Relaxed point defects in SrCa3Se4 (Cmmm)

Each is one defect in a periodic cell, named by the atoms that it adds and removes. Nearby atoms may have rearranged, and its site needn't be the most stable one. Unless it was free, the lattice is the bulk crystal's, which may come from another functional.

Ca in place of one Se atom (Ca19Se23Sr6, charge +4), loosely relaxed in r2SCAN+rVV10:
48
Lattice="-4.2407 5.9951 8.4784 -4.2407 -5.9951 8.4784 8.4814 0 8.4784" pbc="T T T"
Sr -0.013 -0.07 4.239
Ca -1.755 -3.319 5.774
Se 2.188 -0.031 6.329
Se -2.279 -0.093 6.43
Se 6.266 0.052 6.418
Ca -2.143 2.997 6.361
Ca -2.853 -1.972 8.295
Se -0.308 -3.073 8.407
Se 0.003 3.031 8.437
Sr 0.114 0.034 8.463
Ca 4.202 -0.012 8.505
Se -2.328 -0.265 10.416
Ca -2.017 3.059 10.486
Ca 2.146 -3.018 10.638
Se 2.164 -0.05 10.634
Se 6.266 0.042 10.624
Ca 2.093 2.987 10.613
Ca -1.925 -3.208 11.064
Se -4.055 2.857 12.438
Se -4.296 -3.031 12.675
Ca -4.241 -0.134 12.654
Sr -0.027 -0.001 12.719
Ca 4.175 -0.026 12.749
Se -0.022 3.016 12.683
Ca 0.009 5.934 12.741
Se 0.077 -3.063 12.817
Se 4.123 2.91 12.838
Se 4.251 -2.968 12.874
Ca 1.958 -3.027 14.801
Se -6.334 -0.044 14.822
Se -2.244 -0.012 14.79
Ca -2.087 2.974 14.774
Ca 2.006 3.05 14.842
Ca -2.127 -3.015 14.904
Se 2.178 -0.084 14.907
Ca -4.26 -0.037 16.927
Se 4.214 3.177 16.943
Sr 4.194 -5.958 16.968
Se 0.038 -3.069 17.008
Sr -0.095 -0.024 16.966
Ca 3.934 0.546 17.016
Se -0.072 3.031 16.972
Se -6.322 0.017 19.046
Ca 2.027 3.07 19.034
Se 2.133 -0.053 19.089
Se -2.262 0.018 19.073
Ca 1.841 -3.031 19.316
Sr -0.098 -0.034 21.208

Ca in place of one Se atom (Ca19Se23Sr6, charge +3, atomic moments summing to 0.2 μB), loosely relaxed in r2SCAN+rVV10:
48
Lattice="-4.2407 5.9951 8.4784 -4.2407 -5.9951 8.4784 8.4814 0 8.4784" pbc="T T T"
Sr -0.034 -0.072 4.25
Ca -1.864 -3.286 5.81
Se 2.178 -0.034 6.335
Se -2.309 -0.151 6.445
Se 6.271 0.03 6.398
Ca -2.155 2.998 6.359
Se -0.28 -3.075 8.436
Ca -2.906 -2.027 8.411
Se -0.016 3.024 8.447
Sr 0.089 0.023 8.464
Ca 4.211 -0.009 8.491
Se -2.304 -0.22 10.462
Ca -2.051 3.035 10.51
Ca 2.121 -3.021 10.611
Se 2.159 -0.045 10.615
Se 6.259 0.026 10.623
Ca 2.098 2.98 10.605
Se -2.071 5.975 10.607
Ca -1.925 -3.237 11.1
Se -4.103 2.865 12.492
Se -4.286 -3.03 12.723
Ca -4.248 -0.119 12.668
Sr -0.03 -0.01 12.716
Ca 4.175 -0.028 12.724
Se -0.027 3.011 12.683
Se 4.228 -2.973 12.75
Se 4.178 2.91 12.775
Ca 0.017 5.929 12.75
Se 0.112 -3.071 12.861
Se -6.324 -0.053 14.802
Se -2.246 -0.015 14.802
Ca -2.104 2.969 14.782
Ca 2.033 3.055 14.812
Ca -2.122 -3.016 14.916
Ca 2.081 -3.017 14.878
Se 2.158 -0.03 14.868
Ca -4.277 -0.037 16.934
Se -0.069 3.034 16.946
Se 4.214 3.2 16.936
Sr 4.204 -5.844 16.968
Se 0.013 -3.065 16.997
Sr -0.085 -0.022 16.954
Ca 3.938 0.535 16.98
Ca 2.033 3.07 19.017
Se -2.259 0.004 19.062
Se 2.141 -0.027 19.077
Ca 1.956 -3.028 19.204
Sr -0.088 -0.038 21.189

Se in place of one Ca atom (Ca35Se49Sr12, charge +2), relaxed in r2SCAN+rVV10:
96
Lattice="8.4814 -11.9902 0 8.4814 11.9902 0 8.4814 0 12.7176" pbc="T T T"
Se 8.491 -8.947 0
Ca 8.481 -5.995 0
Sr 12.722 -5.986 0
Se 8.472 -3.043 0
Se 12.722 -2.956 0
Se 4.241 -2.722 0
Se 4.239 -0.001 0
Sr 8.515 0 0.001
Ca 12.722 0 0
Sr 16.929 0 0
Se 4.241 2.723 0
Se 8.472 3.043 0
Se 12.722 2.955 0
Ca 8.481 5.995 0
Sr 12.722 5.985 0
Se 8.491 8.947 0
Se 2.359 0 1.961
Se 6.123 0 1.964
Ca 10.578 -8.962 2.137
Se 6.425 -5.982 2.11
Se 10.537 -6.008 2.11
Ca 6.385 -3.028 2.137
Ca 10.607 -3.001 2.119
Ca 14.837 -3.002 2.119
Se 10.669 0 2.126
Se 14.775 0 2.126
Ca 6.384 3.028 2.137
Ca 10.607 3 2.12
Ca 14.837 3.001 2.12
Se 6.426 5.982 2.11
Se 10.537 6.008 2.11
Ca 10.577 8.962 2.138
Se 12.722 -9.057 4.222
Ca 8.481 -5.995 4.237
Sr 12.722 -5.994 4.25
Se 8.475 -3.037 4.23
Se 16.969 -3.037 4.23
Se 12.722 -2.942 4.242
Sr 8.492 0 4.243
Ca 12.722 0 4.246
Sr 16.952 0 4.243
Se 12.722 2.941 4.242
Se 8.475 3.037 4.23
Se 16.969 3.037 4.23
Ca 8.481 5.995 4.237
Sr 12.722 5.994 4.25
Se 12.722 9.057 4.222
Ca 4.24 0 4.278
Se 6.302 0 6.346
Se 19.142 0 6.346
Ca 10.607 -8.985 6.36
Ca 14.837 -8.985 6.359
Se 10.516 -5.995 6.359
Se 14.928 -5.995 6.359
Ca 10.607 -3.005 6.359
Ca 14.837 -3.005 6.358
Se 10.661 0 6.373
Se 14.784 0 6.371
Ca 10.607 3.005 6.359
Ca 14.837 3.005 6.358
Se 10.516 5.995 6.359
Se 14.929 5.995 6.359
Ca 10.607 8.985 6.36
Ca 14.837 8.985 6.359
Ca 12.725 0 8.44
Se 12.722 -9.049 8.476
Sr 12.722 -5.996 8.468
Ca 16.963 -5.995 8.481
Se 8.488 -3.037 8.489
Se 16.957 -3.037 8.488
Se 12.722 -2.934 8.496
Sr 8.471 0 8.475
Sr 16.974 0 8.475
Ca 21.204 0 8.472
Se 12.723 2.933 8.496
Se 8.488 3.036 8.489
Se 16.957 3.037 8.488
Sr 12.722 5.996 8.468
Ca 16.963 5.995 8.481
Se 12.722 9.049 8.476
Ca 14.837 -8.99 10.599
Se 14.907 -5.982 10.608
Se 19.019 -6.009 10.608
Ca 10.578 -3.029 10.581
Ca 14.867 -3.028 10.58
Ca 19.089 -3.002 10.599
Se 19.151 0 10.592
Se 23.256 0 10.592
Ca 10.579 3.028 10.581
Ca 14.867 3.028 10.581
Ca 19.088 3.001 10.598
Se 14.907 5.982 10.608
Se 19.019 6.008 10.608
Ca 14.837 8.989 10.599
Se 10.842 0 10.757
Se 14.605 0 10.755

One Ca vacancy (Ca35Se48Sr12, charge -2), relaxed in r2SCAN+rVV10:
95
Lattice="8.4814 -11.9902 0 8.4814 11.9902 0 8.4814 0 12.7176" pbc="T T T"
Sr 8.533 -11.93 0.043
Sr 12.67 -6.056 0.043
Ca 8.507 -6.035 0.032
Ca 4.215 0.037 0.032
Ca 12.733 0.001 -0.001
Se 12.71 2.942 0.008
Se 8.492 3.053 0.007
Ca 8.469 5.994 0.001
Se 6.423 -5.983 2.12
Se 10.503 -5.844 2.119
Ca 6.361 -2.998 2.119
Ca 10.597 -2.985 2.119
Ca 14.842 -2.998 2.119
Se 2.218 -0.151 2.12
Se 6.299 -0.012 2.12
Se 10.677 0.009 2.119
Se 14.766 -0.007 2.119
Ca 6.275 2.99 2.119
Ca 10.601 2.997 2.119
Ca 14.928 3.004 2.12
Se 6.437 6.002 2.119
Se 10.526 5.987 2.12
Ca 10.607 8.981 2.119
Sr 12.67 -6.056 4.196
Ca 8.506 -6.033 4.207
Se 16.955 -3.047 4.246
Se 12.729 -2.948 4.246
Ca 4.215 0.038 4.207
Sr 8.474 0.009 4.243
Ca 12.734 0.001 4.238
Sr 17.014 0.061 4.196
Se 12.71 2.941 4.232
Se 8.493 3.054 4.232
Ca 8.468 5.994 4.239
Sr 12.729 5.986 4.243
Se 12.817 -9.059 4.332
Se 8.467 -3.037 4.253
Se 16.868 3.063 4.332
Se 12.736 9.032 4.253
Ca 10.601 -8.993 6.272
Ca 10.599 -3.002 6.347
Ca 14.842 -2.998 6.349
Ca 10.604 8.999 6.346
Se 10.52 -5.984 6.368
Se 14.908 -5.983 6.353
Se 6.292 -0.018 6.37
Se 10.679 -0.003 6.358
Se 14.776 -0.013 6.353
Se 19.165 -0.01 6.369
Ca 6.367 2.995 6.365
Ca 10.602 2.998 6.354
Ca 14.836 2.999 6.365
Se 10.525 5.999 6.357
Se 14.911 6.012 6.37
Ca 14.842 8.993 6.362
Se 12.705 -9.047 8.487
Sr 12.72 -6.001 8.469
Ca 16.954 -5.998 8.477
Se 8.489 -3.049 8.484
Se 16.97 -3.049 8.473
Se 12.714 -2.945 8.473
Sr 8.483 0.006 8.487
Ca 12.732 0.004 8.477
Sr 16.965 0.007 8.469
Ca 21.213 0.004 8.481
Se 12.705 2.943 8.47
Se 8.498 3.052 8.471
Se 16.979 3.052 8.487
Sr 12.72 5.989 8.487
Ca 16.954 5.992 8.48
Se 12.714 9.045 8.483
Ca 14.835 -8.991 10.592
Se 14.911 -5.977 10.587
Se 19.001 -5.985 10.588
Ca 10.604 -2.993 10.61
Ca 14.842 -2.997 10.595
Ca 19.08 -3.004 10.61
Se 10.683 -0.011 10.588
Se 14.774 -0.017 10.587
Se 19.16 -0.004 10.599
Se 23.257 -0.013 10.604
Ca 14.849 2.996 10.592
Ca 19.083 2.998 10.603
Se 14.909 6.009 10.604
Se 19.006 5.999 10.6
Ca 14.842 8.993 10.607
Ca 10.602 2.997 10.685
Se 16.868 -8.927 12.625
Se 12.817 2.931 12.625
Sr 12.729 -6.004 12.714
Se 12.736 -2.958 12.704
Se 16.949 -3.038 12.703
Se 21.211 -2.948 12.71
Sr 16.955 0.009 12.714
Se 16.955 8.943 12.71

One Sr vacancy (Ca36Se48Sr11, charge -2), relaxed in r2SCAN+rVV10:
95
Lattice="8.4814 -11.9902 0 8.4814 11.9902 0 8.4814 0 12.7176" pbc="T T T"
Se 8.482 -8.912 0
Sr 4.241 -5.995 0
Ca 8.482 -6.026 0
Se 8.481 -3.054 0
Se 4.255 -2.951 0
Se 12.708 -2.951 0
Ca 4.172 0 -0.001
Sr 8.481 0 0
Ca 12.791 0 0.001
Se 4.255 2.951 0
Se 12.708 2.951 0
Se 8.482 3.054 0
Sr 4.241 5.995 0
Ca 8.481 6.026 0
Se 8.481 8.912 0
Ca 10.557 -9.069 2.067
Se 6.431 -5.995 2.123
Se 10.531 -5.995 2.124
Ca 6.355 -2.995 2.119
Ca 10.608 -2.994 2.119
Ca 14.888 -2.921 2.067
Se 2.241 0 2.144
Se 6.297 0 2.115
Se 10.666 0 2.115
Se 14.722 0 2.145
Ca 14.888 2.921 2.067
Ca 6.355 2.995 2.119
Ca 10.608 2.994 2.119
Se 6.431 5.995 2.123
Se 10.531 5.995 2.124
Ca 10.556 9.069 2.067
Sr 16.963 0 4.139
Se 12.727 -9.038 4.242
Ca 8.481 -6.002 4.229
Sr 12.722 -5.995 4.234
Se 8.481 -3.053 4.241
Se 16.963 -3.055 4.248
Se 12.718 -2.952 4.242
Ca 4.232 0 4.226
Sr 8.481 0 4.244
Ca 12.731 0 4.226
Se 12.718 2.952 4.242
Se 8.481 3.053 4.241
Se 16.963 3.055 4.248
Ca 8.481 6.002 4.229
Sr 12.722 5.995 4.234
Se 12.726 9.038 4.242
Ca 10.606 -9.003 6.349
Ca 10.605 9.003 6.349
Ca 14.839 -9.003 6.368
Se 10.523 -5.995 6.359
Se 14.921 -5.995 6.359
Ca 10.606 -2.988 6.367
Ca 14.839 -2.988 6.351
Se 6.299 0 6.363
Se 10.664 0 6.363
Se 14.781 0 6.355
Se 19.145 0 6.355
Ca 10.606 2.988 6.367
Ca 14.839 2.988 6.351
Se 10.523 5.995 6.359
Se 14.921 5.995 6.359
Ca 14.839 9.003 6.368
Se 12.718 -9.038 8.476
Sr 12.722 -5.995 8.484
Ca 16.963 -6.002 8.488
Se 8.482 -3.055 8.469
Se 16.963 -3.053 8.477
Se 12.726 -2.952 8.476
Ca 12.714 0 8.491
Sr 16.963 0 8.474
Ca 21.213 0 8.491
Se 12.726 2.952 8.476
Se 8.482 3.055 8.469
Se 16.963 3.053 8.477
Sr 12.722 5.995 8.484
Ca 16.963 6.002 8.488
Se 12.718 9.038 8.476
Sr 8.482 0 8.578
Se 14.913 -5.995 10.594
Se 19.013 -5.995 10.594
Ca 14.836 -2.994 10.598
Ca 19.089 -2.995 10.598
Se 10.723 0 10.573
Se 14.778 0 10.602
Se 19.147 0 10.603
Se 23.204 0 10.574
Ca 14.836 2.994 10.598
Ca 19.09 2.995 10.598
Se 14.913 5.995 10.594
Se 19.013 5.995 10.594
Ca 14.888 -9.069 10.651
Ca 10.556 -2.921 10.651
Ca 10.556 2.921 10.651
Ca 14.888 9.069 10.651
